Relaxed structures from a DFT study of Nb on Ru's site at the antiphase boundary on (112) in RuAl (Pm-3m)

They can include metastable forms and reference structures, such as a clean host or a free molecule. Learned potentials proposed many of the starting structures, and made any amorphous part.

A guest at one site (Al80NbRu79), relaxed in r2SCAN:
160
Lattice="8.4377 0 0 0 10.334 0 0 -1.3438 24.4593" pbc="T T T"
Al 2.109 1.101 0.569
Al 6.328 1.101 0.569
Ru 2.109 3.683 0.574
Ru 6.329 3.683 0.574
Al 2.11 6.267 0.572
Al 6.327 6.267 0.572
Ru 2.11 8.851 0.574
Ru 6.327 8.851 0.574
Ru 0 1.957 1.788
Ru 4.219 1.958 1.788
Al 0 4.54 1.787
Al 4.219 4.543 1.782
Ru 0 7.124 1.789
Ru 4.219 7.126 1.788
Al 0 9.707 1.785
Al 4.219 9.709 1.783
Ru 2.11 0.231 3.001
Ru 6.328 0.231 3.001
Al 2.108 2.812 3.006
Al 6.33 2.812 3.006
Ru 2.109 5.396 3.004
Ru 6.329 5.396 3.004
Al 2.108 7.98 3.004
Al 6.33 7.98 3.004
Al 0 1.093 4.217
Al 4.219 1.092 4.218
Ru 0 3.673 4.222
Ru 4.219 3.673 4.211
Al 0 6.262 4.215
Al 4.219 6.259 4.215
Ru 0 8.843 4.217
Ru 4.219 8.841 4.213
Ru 2.107 1.95 5.438
Ru 6.331 1.95 5.438
Al 2.113 4.535 5.436
Al 6.324 4.535 5.436
Ru 2.111 7.121 5.434
Ru 6.327 7.121 5.434
Al 2.112 9.705 5.432
Al 6.325 9.705 5.432
Ru 0 0.232 6.646
Ru 4.219 0.234 6.641
Al 4.219 2.818 6.648
Ru 0 5.396 6.632
Ru 4.219 5.404 6.638
Al 0 2.802 6.678
Al 0 7.976 6.652
Al 4.219 7.979 6.655
Al 2.087 1.071 7.884
Al 6.35 1.071 7.884
Ru 2.104 3.663 7.861
Ru 6.334 3.663 7.861
Al 2.108 6.237 7.878
Al 6.33 6.237 7.878
Ru 2.109 8.838 7.853
Ru 6.329 8.838 7.853
Al 4.219 4.516 9.029
Al 0 4.559 9.02
Al 0 9.693 9.047
Al 4.219 9.669 9.04
Ru 4.219 1.898 9.067
Ru 0 7.114 9.091
Ru 4.219 7.096 9.1
Ru 0 1.968 9.238
Al 2.199 2.724 10.203
Al 6.239 2.724 10.203
Al 2.117 7.893 10.222
Al 6.321 7.893 10.222
Ru 2.127 0.13 10.427
Ru 6.311 0.13 10.427
Ru 2.112 5.309 10.423
Ru 6.325 5.309 10.423
Al 4.219 1.056 11.439
Al 0 6.228 11.406
Al 0 0.806 11.505
Ru 4.219 3.652 11.527
Al 4.219 6.217 11.461
Ru 4.219 8.805 11.549
Ru 0 8.719 11.55
Nb 0 3.509 11.701
Ru 2.109 9.28 12.843
Ru 6.329 9.28 12.843
Al 2.111 1.549 12.931
Al 6.327 1.549 12.931
Ru 2.115 4.145 12.852
Ru 6.323 4.145 12.852
Al 2.087 6.727 12.941
Al 6.351 6.727 12.941
Ru 4.219 2.451 13.937
Ru 4.219 7.606 13.947
Ru 0 2.412 14.011
Ru 0 7.63 13.988
Al 4.219 -0.144 14.145
Al 0 -0.168 14.188
Al 0 5.042 14.171
Al 4.219 5.029 14.175
Ru 2.114 0.655 15.271
Ru 6.324 0.655 15.271
Al 2.118 3.236 15.341
Al 6.319 3.236 15.341
Ru 2.104 5.831 15.283
Ru 6.334 5.831 15.283
Al 2.115 8.404 15.347
Al 6.323 8.404 15.347
Al 0 1.505 16.531
Al 4.219 1.517 16.502
Ru 0 4.081 16.524
Ru 4.219 4.089 16.53
Al 0 6.681 16.518
Al 4.219 6.685 16.508
Ru 0 9.249 16.546
Ru 4.219 9.254 16.529
Al 2.111 -0.219 17.728
Al 6.327 -0.219 17.728
Ru 2.112 2.356 17.741
Ru 6.326 2.356 17.741
Al 2.107 4.945 17.729
Al 6.331 4.945 17.729
Ru 2.11 7.524 17.749
Ru 6.328 7.524 17.749
Al 0 3.218 18.95
Ru 0 0.633 18.962
Ru 4.219 0.632 18.952
Al 4.219 3.215 18.953
Ru 0 5.802 18.956
Ru 4.219 5.801 18.954
Al 0 8.383 18.963
Al 4.219 8.384 18.953
Ru 2.111 -1.084 20.172
Ru 6.327 -1.084 20.172
Al 2.111 1.498 20.168
Al 6.326 1.498 20.168
Ru 2.109 4.083 20.171
Ru 6.328 4.083 20.171
Al 2.11 6.663 20.172
Al 6.327 6.663 20.172
Al 0 -0.228 21.389
Al 4.219 -0.225 21.384
Ru 0 2.357 21.383
Ru 4.219 2.359 21.385
Al 0 4.94 21.385
Al 4.219 4.942 21.384
Ru 0 7.523 21.389
Ru 4.219 7.526 21.385
Ru 2.11 0.631 22.598
Ru 6.328 0.631 22.598
Al 2.109 3.213 22.603
Al 6.329 3.213 22.603
Ru 2.108 5.797 22.6
Ru 6.329 5.797 22.6
Al 2.109 8.381 22.604
Al 6.329 8.381 22.604
Ru 0 -1.097 23.815
Ru 4.219 -1.097 23.813
Al 0 1.487 23.816
Al 4.219 1.487 23.817
Ru 0 4.071 23.816
Ru 4.219 4.07 23.813
Al 0 6.654 23.819
Al 4.219 6.654 23.816

A guest at one site (Al80NbRu79), relaxed in r2SCAN:
160
Lattice="8.4377 0 0 0 10.334 0 0 -1.3438 24.4593" pbc="T T T"
Al 2.109 1.1 0.574
Al 6.328 1.099 0.563
Ru 2.109 3.687 0.562
Ru 6.328 3.683 0.576
Al 2.109 6.267 0.57
Al 6.328 6.265 0.566
Ru 2.109 8.848 0.572
Ru 6.328 8.847 0.573
Ru 4.223 1.955 1.787
Ru 8.434 1.955 1.787
Al 0.004 4.539 1.784
Al 4.215 4.539 1.784
Ru 4.22 7.12 1.787
Ru 8.436 7.12 1.787
Al 0.003 9.704 1.787
Al 4.216 9.704 1.787
Ru 2.109 0.234 3.008
Ru 6.328 0.232 2.988
Al 2.109 2.828 2.972
Al 6.328 2.814 3.01
Ru 2.109 5.405 3.004
Ru 6.328 5.398 2.998
Al 2.109 7.986 3.005
Al 6.328 7.983 3.008
Al 4.231 1.088 4.222
Al 8.425 1.088 4.222
Ru 0.002 3.676 4.215
Ru 4.217 3.676 4.215
Al 4.223 6.26 4.224
Al 8.433 6.26 4.224
Ru 0.005 8.839 4.219
Ru 4.214 8.839 4.219
Ru 2.109 1.977 5.377
Ru 6.328 1.96 5.442
Al 2.109 4.549 5.441
Al 6.328 4.536 5.439
Ru 2.109 7.13 5.445
Ru 6.328 7.121 5.439
Al 6.328 9.721 5.413
Al 2.109 9.708 5.456
Ru 0.005 0.225 6.653
Ru 4.214 0.225 6.653
Al 0.004 2.807 6.666
Al 4.214 2.807 6.666
Ru 4.22 5.397 6.654
Ru 8.437 5.397 6.654
Al 0.032 7.97 6.655
Al 4.187 7.97 6.655
Al 2.109 1.186 7.723
Ru 6.328 8.777 7.793
Al 6.328 1.071 7.878
Ru 6.328 3.644 7.875
Ru 2.109 3.693 7.876
Al 2.109 6.246 7.883
Al 6.328 6.206 7.893
Ru 2.109 8.936 8.094
Al 4.408 9.649 8.991
Al 8.248 9.649 8.991
Al 4.229 4.514 9.056
Al 8.428 4.514 9.056
Ru 0.003 7.094 9.116
Ru 4.216 7.094 9.116
Ru 0.05 1.886 9.177
Ru 4.169 1.886 9.177
Nb 2.109 0.003 10.247
Al 6.328 2.729 10.244
Al 6.328 7.884 10.223
Al 2.109 2.808 10.25
Al 2.109 7.683 10.343
Ru 6.328 0.153 10.447
Ru 6.328 5.31 10.448
Ru 2.109 5.283 10.46
Al 4.285 1.097 11.546
Al 8.372 1.097 11.546
Al 4.223 6.229 11.47
Al 8.434 6.229 11.47
Ru 4.235 8.862 11.493
Ru 8.422 8.862 11.493
Ru 4.225 3.664 11.567
Ru 8.431 3.664 11.567
Ru 6.328 4.105 12.848
Ru 2.109 9.343 12.778
Ru 6.328 9.291 12.834
Ru 2.109 4.087 12.864
Al 6.328 6.702 12.94
Al 6.328 1.545 13.017
Al 2.109 1.561 13
Al 2.109 6.688 12.966
Ru 4.221 7.619 13.92
Ru 8.436 7.619 13.92
Ru 4.223 2.446 13.974
Ru 8.434 2.446 13.974
Al 4.22 -0.148 14.161
Al 8.437 -0.148 14.161
Al 0.002 5.03 14.15
Al 4.217 5.03 14.15
Ru 2.109 0.64 15.283
Ru 6.328 0.639 15.3
Ru 2.109 5.814 15.274
Ru 6.328 5.815 15.266
Al 2.109 8.393 15.313
Al 6.328 8.39 15.333
Al 2.109 3.226 15.362
Al 6.328 3.228 15.358
Al 0 1.51 16.513
Al 4.218 1.51 16.513
Ru 0 4.087 16.529
Ru 4.219 4.087 16.529
Al 4.22 6.683 16.492
Al 8.437 6.683 16.492
Ru 0.002 9.245 16.523
Ru 4.217 9.245 16.523
Al 2.109 -0.233 17.731
Al 6.328 -0.234 17.734
Ru 2.109 2.346 17.747
Ru 6.328 2.349 17.749
Al 2.109 4.939 17.728
Al 6.328 4.941 17.724
Ru 2.109 7.516 17.731
Ru 6.328 7.514 17.737
Ru -0.001 5.797 18.947
Ru 4.22 5.797 18.947
Al 0 8.377 18.948
Al 4.219 8.377 18.948
Ru 0 0.627 18.953
Ru 4.219 0.627 18.953
Al 0.001 3.212 18.951
Al 4.218 3.212 18.951
Ru 2.109 -1.092 20.17
Ru 6.328 -1.092 20.172
Al 2.109 1.491 20.171
Al 6.328 1.49 20.171
Ru 2.109 4.079 20.167
Ru 6.328 4.078 20.168
Al 2.109 6.661 20.162
Al 6.328 6.66 20.166
Al 0 -0.23 21.384
Al 4.218 -0.23 21.384
Ru 0 2.355 21.383
Ru 4.219 2.355 21.383
Al 0 4.938 21.38
Al 4.219 4.938 21.38
Ru 0 7.521 21.382
Ru 4.219 7.521 21.382
Ru 2.109 0.629 22.601
Ru 6.328 0.627 22.598
Al 2.109 3.213 22.595
Al 6.328 3.21 22.602
Ru 2.109 5.796 22.596
Ru 6.328 5.795 22.596
Al 2.109 8.378 22.601
Al 6.328 8.377 22.603
Ru 0.002 -1.1 23.815
Ru 4.217 -1.1 23.815
Al 4.221 1.484 23.815
Al 8.436 1.484 23.815
Ru 0 4.067 23.811
Ru 4.218 4.067 23.811
Al 0 6.65 23.815
Al 4.219 6.65 23.815

A guest at one site (Al80NbRu79), relaxed in r2SCAN:
160
Lattice="8.4377 0 0 0 10.334 0 0 -1.3438 24.4593" pbc="T T T"
Al 2.106 1.097 0.569
Al 6.332 1.097 0.569
Ru 2.115 3.682 0.566
Ru 6.323 3.682 0.566
Al 2.107 6.267 0.567
Al 6.331 6.267 0.567
Ru 2.111 8.847 0.572
Ru 6.326 8.847 0.572
Al 0 4.57 1.727
Ru 0 1.968 1.784
Ru 4.219 1.962 1.767
Al 4.219 4.545 1.789
Ru 0 7.139 1.785
Ru 4.219 7.13 1.787
Al 0 9.718 1.786
Al 4.219 9.714 1.79
Ru 2.106 0.237 3.002
Ru 6.332 0.237 3.002
Al 2.129 2.816 3.002
Al 6.309 2.816 3.002
Ru 2.107 5.41 2.997
Ru 6.331 5.41 2.997
Al 2.11 7.991 3.016
Al 6.328 7.991 3.016
Ru 0 3.729 4.113
Al 0 1.114 4.221
Al 4.219 1.112 4.196
Ru 4.219 3.692 4.223
Al 0 6.297 4.228
Al 4.219 6.264 4.233
Ru 4.219 8.849 4.222
Ru 0 8.868 4.226
Ru 2.116 1.961 5.44
Ru 6.322 1.961 5.44
Al 2.109 4.549 5.438
Al 6.329 4.549 5.438
Ru 2.112 7.126 5.446
Ru 6.326 7.126 5.446
Al 2.081 9.708 5.441
Al 6.356 9.708 5.441
Al 0 2.939 6.383
Ru 4.219 0.201 6.593
Al 4.219 2.812 6.666
Ru 0 5.431 6.664
Ru 4.219 5.373 6.68
Al 0 8.013 6.66
Al 4.219 7.96 6.671
Ru 0 0.378 6.807
Al 2.274 1.001 7.842
Al 6.164 1.001 7.842
Al 2.116 6.243 7.9
Al 6.322 6.243 7.9
Ru 2.104 8.832 7.872
Ru 6.334 8.832 7.872
Ru 1.983 3.579 7.95
Ru 6.455 3.579 7.95
Nb 0 2.055 8.898
Al 4.219 9.695 9.048
Ru 4.219 1.97 9.128
Al 4.219 4.541 9.067
Al 0 4.742 9.1
Ru 4.219 7.113 9.126
Ru 0 7.157 9.137
Al 0 9.625 9.091
Al 2.122 7.92 10.261
Al 6.315 7.92 10.261
Ru 2.087 0.195 10.442
Ru 6.351 0.195 10.442
Al 2.193 2.756 10.376
Al 6.245 2.756 10.376
Ru 2.11 5.342 10.473
Ru 6.328 5.342 10.473
Al 0 1.078 11.518
Al 4.219 1.093 11.468
Ru 0 3.656 11.514
Al 0 6.267 11.473
Al 4.219 6.287 11.46
Ru 4.219 8.872 11.548
Ru 4.219 3.716 11.583
Ru 0 8.851 11.563
Ru 2.11 9.24 12.84
Ru 6.328 9.24 12.84
Ru 2.093 4.067 12.866
Ru 6.345 4.067 12.866
Al 2.111 6.655 12.948
Al 6.326 6.655 12.948
Al 2.119 1.486 12.969
Al 6.318 1.486 12.969
Ru 0 2.413 13.933
Ru 0 7.582 13.94
Ru 4.219 7.59 13.935
Ru 4.219 2.42 13.954
Al 4.219 -0.162 14.149
Al 4.219 5.009 14.148
Al 0 -0.171 14.155
Al 0 5.001 14.15
Ru 2.11 0.616 15.281
Ru 6.328 0.616 15.281
Al 2.107 3.195 15.347
Al 6.331 3.195 15.347
Ru 2.109 5.787 15.273
Ru 6.329 5.787 15.273
Al 2.11 8.364 15.337
Al 6.328 8.364 15.337
Al 0 1.492 16.499
Al 4.219 1.491 16.505
Ru 0 4.063 16.524
Ru 4.219 4.063 16.523
Al 0 6.659 16.498
Al 4.219 6.659 16.496
Ru 0 9.227 16.525
Ru 4.219 9.228 16.523
Al 2.11 -0.248 17.728
Al 6.327 -0.248 17.728
Ru 2.108 2.33 17.74
Ru 6.329 2.33 17.74
Al 2.11 4.92 17.724
Al 6.328 4.92 17.724
Ru 2.11 7.498 17.737
Ru 6.327 7.498 17.737
Ru 0 0.614 18.947
Al 0 3.197 18.947
Al 4.219 3.196 18.946
Ru 0 5.783 18.943
Ru 4.219 5.782 18.947
Al 0 8.364 18.948
Al 4.219 8.364 18.948
Ru 4.219 0.613 18.95
Ru 2.11 -1.102 20.167
Ru 6.328 -1.102 20.167
Al 2.109 1.48 20.166
Al 6.329 1.48 20.166
Ru 2.11 4.067 20.164
Ru 6.328 4.067 20.164
Al 2.109 6.648 20.165
Al 6.329 6.648 20.165
Al 0 -0.237 21.379
Al 4.219 -0.238 21.381
Ru 0 2.348 21.379
Ru 4.219 2.346 21.376
Al 0 4.933 21.369
Al 4.219 4.929 21.379
Ru 0 7.514 21.38
Ru 4.219 7.513 21.379
Ru 2.108 0.62 22.596
Ru 6.33 0.62 22.596
Al 2.113 3.204 22.595
Al 6.325 3.204 22.595
Ru 2.109 5.789 22.595
Ru 6.328 5.789 22.595
Al 2.11 8.371 22.6
Al 6.328 8.371 22.6
Ru 0 -1.101 23.81
Ru 4.219 -1.104 23.812
Al 0 1.485 23.811
Al 4.219 1.482 23.802
Ru 0 4.074 23.793
Ru 4.219 4.067 23.814
Al 4.219 6.648 23.812
Al 0 6.653 23.813

A guest at one site (Al80NbRu79), relaxed in r2SCAN:
160
Lattice="8.4377 0 0 0 10.334 0 0 -1.3438 24.4593" pbc="T T T"
Al 2.244 1.034 0.484
Al 6.193 1.034 0.484
Ru 2.01 3.598 0.631
Ru 6.428 3.598 0.631
Al 2.119 6.245 0.57
Al 6.318 6.245 0.57
Ru 2.116 8.832 0.565
Ru 6.321 8.832 0.565
Nb 0 1.973 1.805
Ru 4.219 1.963 1.792
Al 4.219 4.543 1.79
Al 0 4.706 1.79
Ru 0 7.135 1.793
Ru 4.219 7.131 1.791
Al 0 9.568 1.786
Al 4.219 9.72 1.791
Ru 2.009 0.331 2.956
Ru 6.428 0.331 2.956
Ru 2.116 5.428 3.02
Ru 6.322 5.428 3.02
Al 2.12 8.016 3.015
Al 6.317 8.016 3.015
Al 2.254 2.893 3.103
Al 6.183 2.893 3.103
Ru 0 3.6 4.113
Al 4.219 1.119 4.226
Al 0 6.259 4.239
Al 4.219 6.318 4.227
Ru 0 8.841 4.24
Ru 4.219 8.892 4.22
Ru 4.219 3.744 4.3
Al 0 1.042 4.411
Al 2.108 9.734 5.441
Al 6.33 9.734 5.441
Ru 2.117 1.978 5.471
Ru 6.321 1.978 5.471
Al 2.075 4.567 5.456
Al 6.363 4.567 5.456
Ru 2.112 7.149 5.454
Ru 6.326 7.149 5.454
Ru 0 0.236 6.731
Ru 4.219 0.255 6.664
Al 0 2.833 6.669
Al 4.219 2.827 6.705
Ru 0 5.421 6.67
Ru 4.219 5.426 6.66
Al 0 7.989 6.677
Al 4.219 8.01 6.668
Al 2.121 1.104 7.913
Al 6.317 1.104 7.913
Ru 2.107 3.7 7.886
Ru 6.33 3.7 7.886
Al 2.112 6.27 7.9
Al 6.325 6.27 7.9
Ru 2.108 8.863 7.882
Ru 6.33 8.863 7.882
Ru 0 1.971 9.132
Ru 4.219 1.975 9.148
Al 0 4.558 9.067
Al 4.219 4.564 9.062
Ru 0 7.133 9.13
Ru 4.219 7.141 9.131
Al 0 9.714 9.097
Al 4.219 9.73 9.061
Al 2.106 2.755 10.26
Al 6.332 2.755 10.26
Al 2.108 7.921 10.255
Al 6.33 7.921 10.255
Ru 2.112 0.173 10.467
Ru 6.326 0.173 10.467
Ru 2.11 5.341 10.464
Ru 6.328 5.341 10.464
Al 0 1.104 11.456
Al 4.219 1.103 11.466
Al 0 6.269 11.455
Al 4.219 6.272 11.456
Ru 0 3.693 11.56
Ru 4.219 3.694 11.557
Ru 0 8.854 11.563
Ru 4.219 8.859 11.556
Ru 2.11 4.06 12.84
Ru 6.327 4.06 12.84
Ru 2.11 9.227 12.842
Ru 6.327 9.227 12.842
Al 2.107 1.482 12.942
Al 6.33 1.482 12.942
Al 2.109 6.649 12.939
Al 6.329 6.649 12.939
Ru 0 2.412 13.936
Ru 4.219 2.413 13.933
Ru 0 7.58 13.937
Ru 4.219 7.58 13.933
Al 0 -0.167 14.138
Al 4.219 -0.169 14.139
Al 0 5.002 14.131
Al 4.219 5 14.137
Ru 2.109 0.611 15.265
Ru 6.328 0.611 15.265
Al 2.111 3.189 15.33
Al 6.326 3.189 15.33
Ru 2.109 5.778 15.263
Ru 6.329 5.778 15.263
Al 2.111 8.355 15.332
Al 6.327 8.355 15.332
Al 0 1.482 16.49
Al 4.219 1.486 16.482
Ru 0 4.056 16.505
Ru 4.219 4.056 16.514
Al 4.219 6.65 16.488
Al 0 6.65 16.489
Ru 0 9.22 16.511
Ru 4.219 9.221 16.515
Al 2.106 -0.257 17.714
Al 6.332 -0.257 17.714
Ru 2.112 2.323 17.726
Ru 6.326 2.323 17.726
Al 2.108 4.912 17.714
Al 6.33 4.912 17.714
Ru 2.111 7.487 17.729
Ru 6.327 7.487 17.729
Ru 0 0.609 18.94
Ru 4.219 0.608 18.922
Al 0 3.203 18.907
Al 4.219 3.189 18.94
Ru 0 5.779 18.936
Ru 4.219 5.773 18.939
Al 0 8.36 18.935
Al 4.219 8.357 18.94
Al 2.121 1.471 20.15
Al 6.316 1.471 20.15
Ru 2.109 4.06 20.155
Ru 6.329 4.06 20.155
Al 2.111 6.64 20.162
Al 6.327 6.64 20.162
Ru 2.106 9.223 20.153
Ru 6.332 9.223 20.153
Al 4.219 -0.235 21.347
Ru 0 2.363 21.31
Al 0 -0.241 21.383
Ru 4.219 2.347 21.375
Al 0 4.938 21.374
Al 4.219 4.92 21.382
Ru 0 7.511 21.367
Ru 4.219 7.508 21.373
Ru 2.118 0.617 22.574
Ru 6.32 0.617 22.574
Al 2.106 3.195 22.606
Al 6.332 3.195 22.606
Ru 2.112 5.778 22.589
Ru 6.326 5.778 22.589
Al 2.077 8.361 22.589
Al 6.36 8.361 22.589
Al 0 1.542 23.64
Ru 4.219 -1.153 23.745
Al 4.219 1.469 23.82
Ru 4.219 4.03 23.818
Ru 0 4.08 23.801
Al 4.219 6.608 23.814
Al 0 6.664 23.803
Ru 0 -1.023 23.913

A guest at one site (Al80NbRu79), relaxed in r2SCAN:
160
Lattice="8.4377 0 0 0 10.334 0 0 -1.3438 24.4593" pbc="T T T"
Al 2.109 0.948 0.572
Al 6.328 1.106 0.574
Nb 2.109 3.685 0.584
Ru 6.328 3.684 0.575
Al 6.328 6.264 0.574
Al 2.109 6.421 0.573
Ru 2.109 8.852 0.576
Ru 6.328 8.852 0.576
Ru 0.101 2.053 1.738
Ru 4.118 2.053 1.738
Ru 4.225 7.15 1.802
Ru 8.431 7.15 1.802
Al 4.228 9.738 1.794
Al 8.428 9.738 1.794
Al 4.362 4.616 1.881
Al 8.294 4.616 1.881
Ru 2.109 5.32 2.9
Ru 2.109 0.226 3.025
Ru 6.328 0.275 3.003
Al 6.328 2.836 3.01
Al 2.109 7.975 3.024
Al 6.328 8.032 3.012
Ru 6.328 5.461 3.084
Al 2.109 2.758 3.197
Al 0.001 1.116 4.221
Al 4.218 1.116 4.221
Al 0.035 6.283 4.236
Al 4.184 6.283 4.236
Ru 4.221 8.863 4.234
Ru 8.435 8.863 4.234
Ru 4.226 3.692 4.25
Ru 8.43 3.692 4.25
Al 2.109 4.557 5.443
Al 6.328 9.733 5.442
Ru 2.109 1.949 5.525
Ru 6.328 1.969 5.453
Al 6.328 4.551 5.481
Ru 2.109 7.138 5.46
Ru 6.328 7.143 5.453
Al 2.109 9.71 5.453
Ru 0.001 0.263 6.665
Ru 4.218 0.263 6.665
Al 4.233 2.843 6.685
Al 8.424 2.843 6.685
Ru 0.003 5.433 6.668
Ru 4.216 5.433 6.668
Al 4.22 8.008 6.674
Al 8.436 8.008 6.674
Al 2.109 1.085 7.941
Al 6.328 1.104 7.902
Ru 2.109 3.696 7.879
Ru 6.328 3.699 7.898
Al 2.109 6.266 7.908
Al 6.328 6.269 7.905
Ru 2.109 8.858 7.881
Ru 6.328 8.865 7.878
Ru 4.221 1.976 9.134
Ru 8.435 1.976 9.134
Al 0.003 4.568 9.064
Al 4.216 4.568 9.064
Ru -0.001 7.146 9.131
Ru 4.22 7.146 9.131
Al 0.001 9.732 9.062
Al 4.218 9.732 9.062
Al 2.109 2.756 10.258
Al 6.328 2.753 10.267
Al 2.109 7.923 10.257
Al 6.328 7.922 10.258
Ru 2.109 0.173 10.465
Ru 6.328 0.173 10.459
Ru 2.109 5.343 10.464
Ru 6.328 5.342 10.461
Al -0.001 1.105 11.456
Al 4.219 1.105 11.456
Al 4.221 6.274 11.454
Al 8.435 6.274 11.454
Ru 0.002 3.695 11.555
Ru 4.217 3.695 11.555
Ru 0 8.862 11.555
Ru 4.219 8.862 11.555
Ru 2.109 4.057 12.839
Ru 6.328 4.058 12.837
Ru 2.109 9.224 12.841
Ru 6.328 9.225 12.836
Al 2.109 1.478 12.938
Al 6.328 1.478 12.94
Al 2.109 6.648 12.932
Al 6.328 6.646 12.94
Ru 0 2.41 13.931
Ru 4.219 2.41 13.931
Ru 0.001 7.577 13.93
Ru 4.218 7.577 13.93
Al -0.001 -0.171 14.136
Al 4.219 -0.171 14.136
Al 4.221 4.998 14.133
Al 8.436 4.998 14.133
Ru 2.109 0.608 15.261
Ru 6.328 0.607 15.263
Al 2.109 3.186 15.33
Al 6.328 3.188 15.322
Ru 2.109 5.778 15.255
Ru 6.328 5.778 15.265
Al 2.109 8.354 15.33
Al 6.328 8.353 15.328
Al 0.002 1.479 16.486
Al 4.217 1.479 16.486
Ru 4.221 4.053 16.508
Ru 8.435 4.053 16.508
Al 0.001 6.648 16.487
Al 4.218 6.648 16.487
Ru 4.22 9.217 16.511
Ru 8.436 9.217 16.511
Al 2.109 -0.255 17.71
Al 6.328 -0.254 17.715
Ru 2.109 2.322 17.728
Ru 6.328 2.323 17.712
Al 2.109 4.923 17.682
Al 6.328 4.911 17.716
Ru 2.109 7.493 17.726
Ru 6.328 7.489 17.729
Ru 0.004 0.603 18.933
Ru 4.215 0.603 18.933
Al 4.23 3.186 18.93
Al 8.426 3.186 18.93
Ru 0 5.773 18.935
Ru 4.218 5.773 18.935
Al -0.001 8.355 18.942
Al 4.22 8.355 18.942
Al 6.328 1.483 20.131
Ru 2.109 4.084 20.094
Ru 2.109 -1.103 20.152
Ru 6.328 -1.106 20.158
Al 2.109 1.477 20.168
Ru 6.328 4.067 20.158
Al 6.328 6.637 20.167
Al 2.109 6.656 20.158
Al 0.033 -0.25 21.369
Al 4.186 -0.25 21.369
Ru 4.227 2.339 21.356
Ru 8.43 2.339 21.356
Al 0.003 4.917 21.385
Al 4.216 4.917 21.385
Ru 4.221 7.501 21.372
Ru 8.435 7.501 21.372
Al 2.109 3.265 22.423
Ru 6.328 0.569 22.527
Al 6.328 3.191 22.602
Ru 2.109 5.801 22.584
Ru 6.328 5.753 22.602
Al 6.328 8.33 22.599
Al 2.109 8.385 22.588
Ru 2.109 0.702 22.702
Al 4.357 1.415 23.726
Al 8.3 1.415 23.726
Ru 4.226 -1.121 23.804
Ru 8.431 -1.121 23.804
Al 4.229 6.626 23.813
Al 8.428 6.626 23.813
Ru 0.097 3.978 23.869
Ru 4.122 3.978 23.869
